Relaxed structures from a DFT study of these cases:
- the sublimation W2Cl10(s) → W2Cl10(g); molecular crystal, 1 formula unit per primitive cell, hypothetical packing copied from the Mo analogue
- the sublimation 1/2 W2Cl10(s) → WCl5(g); molecular crystal, 1 formula unit per primitive cell, hypothetical packing copied from the Mo analogue
- gaseous W2Cl10 in the saturated vapor over solid W2Cl10; molecular crystal, 1 formula unit per primitive cell, hypothetical packing copied from the Mo analogue
- gaseous WCl5 in the saturated vapor over solid W2Cl10; molecular crystal, 1 formula unit per primitive cell, hypothetical packing copied from the Mo analogue
- gaseous WCl5, the monomer of W2Cl10; 1 formula unit per primitive cell, hypothetical packing copied from the Mo analogue

They can include metastable forms, forms that only their symmetry keeps from distorting, and reference structures, such as a clean host or a free molecule. Many lattices were held, and may come from another functional.

A free molecule (10 Cl and 2 W atoms, net moment 2 μB), relaxed in rev-vdW-DF2:
12
pbc="F F F"
Cl 0.107 -1.425 -2.423
Cl -2.935 -0.08 -2.458
Cl -2.679 -0.032 0.858
Cl -2.357 -2.919 -0.762
Cl -0.107 1.425 2.423
Cl 2.679 0.032 -0.858
Cl 2.357 2.919 0.762
Cl 2.935 0.08 2.458
Cl -0.284 1.396 -0.834
Cl 0.284 -1.396 0.834
W -1.467 -0.831 -0.892
W 1.467 0.831 0.892

A free molecule (10 Cl and 2 W atoms), relaxed in rev-vdW-DF2:
12
pbc="F F F"
Cl 0.225 -1.368 -2.366
Cl -2.761 -0.043 -2.327
Cl -2.578 0.034 0.935
Cl -2.206 -2.773 -0.696
Cl -0.225 1.368 2.366
Cl 2.578 -0.034 -0.935
Cl 2.206 2.773 0.696
Cl 2.761 0.043 2.327
Cl -0.322 1.584 -0.946
Cl 0.322 -1.584 0.946
W -1.223 -0.693 -0.744
W 1.223 0.693 0.744

A free molecule (10 Cl and 2 W atoms), relaxed in rev-vdW-DF2:
12
pbc="F F F"
Cl 0.046 -1.466 -2.47
Cl -2.945 -0.035 -2.486
Cl -2.751 -0.067 0.824
Cl -2.349 -2.966 -0.735
Cl -0.046 1.466 2.47
Cl 2.751 0.067 -0.824
Cl 2.349 2.966 0.735
Cl 2.945 0.035 2.486
Cl -0.263 1.293 -0.772
Cl 0.263 -1.293 0.772
W -1.524 -0.864 -0.927
W 1.524 0.864 0.927

The crystal (W2Cl10, net moment 2 μB), relaxed in rev-vdW-DF2 with the lattice free:
{"group": "P-1", "cell": {"a": 6.076, "b": 6.617, "c": 9.002, "alpha": 108.51, "beta": 90.41, "gamma": 116.53}, "sites": [["Cl", "2i", 0.0687, 0.3099, 0.0632], ["Cl", "2i", 0.1227, 0.1232, 0.3543], ["Cl", "2i", 0.25, 0.6898, 0.4545], ["Cl", "2i", 0.305, 0.5038, 0.7431], ["Cl", "2i", 0.4432, 0.0795, 0.8405], ["W", "2i", 0.104, 0.7145, 0.7166]]}
